Relaxed point defects in La4MnNiTi2O12 (P-1)

Each is one defect in a periodic cell, named by the atoms that it adds and removes. Nearby atoms may have rearranged, and its site needn't be the most stable one. Unless it was free, the lattice is the bulk crystal's, which may come from another functional.

One Ti vacancy (La16Mn4Ni4O48Ti7), relaxed in r2SCAN+U:
79
Lattice="11.1586 0.0046 0.0016 -5.5739 -5.6534 7.9133 16.7278 -5.6522 -7.9174" pbc="T T T"
O 21.896 -5.541 -6.005
La 19.488 -5.852 -5.935
La 25.077 -5.84 -5.877
O 16.298 -5.608 -5.806
O 23.471 -7.189 -4.398
O 12.693 -4.475 -4.33
O 17.88 -7.224 -4.17
O 18.281 -4.512 -4.234
Ti 11.195 -5.619 -4.007
Ni 13.941 -2.848 -3.966
Ni 19.528 -8.478 -3.942
Ti 16.707 -5.625 -3.943
Ni 8.327 -2.816 -3.903
O 20.779 -6.807 -3.75
O 9.993 -4.09 -3.687
O 15.201 -6.81 -3.588
O 15.557 -4.11 -3.565
O 13.49 -8.459 -2.084
O 11.574 -5.739 -2.133
La 8.442 -5.496 -2.066
La 11.131 -2.647 -2.07
La 11.236 -8.251 -1.973
La 5.495 -2.64 -2.031
O 19.158 -8.544 -1.887
La 16.679 -8.218 -1.91
O 17.208 -5.674 -1.924
La 13.969 -5.606 -1.896
O 13.453 -3.063 -1.923
O 7.932 -2.959 -1.875
O 9.912 -4.039 -0.357
O 9.538 -1.209 -0.382
O 15.805 -9.804 -0.321
O 10.057 -9.688 -0.349
O 9.564 -6.813 -0.336
O 15.374 -6.735 -0.257
O 4.296 -3.912 -0.288
O 3.792 -1.242 -0.335
Ti 13.906 -2.801 -0.056
Mn 5.63 -5.586 0.019
Mn 11.091 -5.605 0.024
Ti 8.364 -2.843 0.008
Mn 11.129 -0.084 -0.023
Mn 5.661 -0.027 -0.017
Ti 8.419 -8.523 0.063
O 12.621 -10.346 0.301
O 18.581 -10.109 0.306
O 12.197 -7.059 0.291
O 12.229 -1.72 0.263
O 6.773 -1.645 0.338
O 6.911 -7.379 0.39
O 7.178 -4.398 0.382
O 12.682 -4.439 0.366
La 11.466 -8.731 1.835
La 16.474 -8.621 1.854
O 8.991 -8.385 1.914
La 13.879 -6.022 1.903
O 3.091 -2.678 1.906
O 8.864 -2.683 1.874
O 5.155 -5.535 1.958
La 5.519 -3.01 2.041
O 14.196 -8.378 2.053
La 8.306 -5.957 2.061
O 10.649 -5.452 2.148
La 0.116 -3.03 2.093
O 6.688 -7.271 3.53
O 7.134 -4.487 3.579
O 12.205 -7.258 3.687
O 1.588 -4.549 3.691
Ti 5.623 -5.661 3.949
Ni 8.388 -2.81 3.906
Ti 11.11 -5.666 3.983
O 4.489 -4.047 4.246
O 4.033 -6.798 4.251
O 9.542 -6.75 4.367
O -1.08 -4.021 4.38
O 6.062 -5.801 5.794
La 2.861 -5.371 5.845
O 0.476 -5.836 5.974
La -2.719 -5.121 6.069
